Relaxed point defects in TaW3 (Immm)

Each is one defect in a periodic cell, named by the atoms that it adds and removes. Nearby atoms may have rearranged, and its site needn't be the most stable one. Unless it was free, the lattice is the bulk crystal's, which may come from another functional.

One interstitial N atom (NTa16W48), relaxed in r2SCAN with the lattice free:
65
Lattice="6.3895 9.064 -0.0437 6.3895 -9.064 0.0437 -6.3895 0.0437 -9.0874" pbc="T T T"
W -1.61 -2.216 -9.071
W 1.613 -2.216 -9.071
Ta -3.203 0.043 -9.084
Ta 0.002 0.038 -9.075
Ta 3.207 0.043 -9.084
W -1.586 6.848 -9.117
W 1.589 6.848 -9.117
W 0.002 -6.542 -7.027
W -3.197 2.311 -6.879
W 0.002 2.293 -6.862
W 3.2 2.311 -6.879
W 0.002 6.813 -6.864
W -1.618 -4.454 -6.781
W 1.621 -4.454 -6.781
W 4.795 -4.505 -6.769
W -3.202 -2.227 -6.837
W 0.002 -2.219 -6.842
W 3.206 -2.227 -6.837
W -1.609 0.037 -6.782
W 1.612 0.037 -6.782
W 4.811 0.031 -6.777
W 7.972 0.031 -6.777
W 1.598 4.559 -6.812
N 6.391 1.155 -5.715
W 0.002 0.024 -4.552
Ta -1.612 2.279 -4.566
Ta 1.615 2.279 -4.566
Ta 4.816 2.265 -4.576
Ta 7.966 2.265 -4.576
W 0.002 4.531 -4.573
W 3.208 4.54 -4.575
Ta 1.624 6.77 -4.565
W 3.191 9.066 -4.579
W 0.002 -4.5 -4.54
W 3.185 -4.524 -4.531
Ta 4.769 -2.294 -4.522
Ta -1.592 -2.243 -4.534
Ta 1.595 -2.243 -4.534
W 3.202 0.002 -4.535
W 6.391 -0.175 -4.309
W 1.591 -4.533 -2.296
W 4.779 -4.532 -2.298
W -1.594 0.008 -2.31
W 1.597 0.008 -2.31
W 4.769 -0.01 -2.254
W 8.013 -0.01 -2.254
W 3.207 2.27 -2.267
W 9.575 2.27 -2.267
W 1.614 4.532 -2.342
W 4.802 4.531 -2.339
W 6.391 6.805 -2.272
W 6.391 -6.787 -2.233
W 3.183 -2.265 -2.224
W 6.391 -2.293 -2.207
W 9.599 -2.265 -2.224
W 6.391 2.262 -2.244
W 1.62 2.281 -0.065
W 4.773 -6.783 -0.021
Ta 3.183 -4.524 0.007
Ta 6.391 -4.499 -0.022
Ta 0.002 0.018 -0.017
W 4.797 2.265 -0.013
W 7.986 2.265 -0.013
Ta 3.21 4.54 -0.037
Ta 6.391 4.532 -0.028
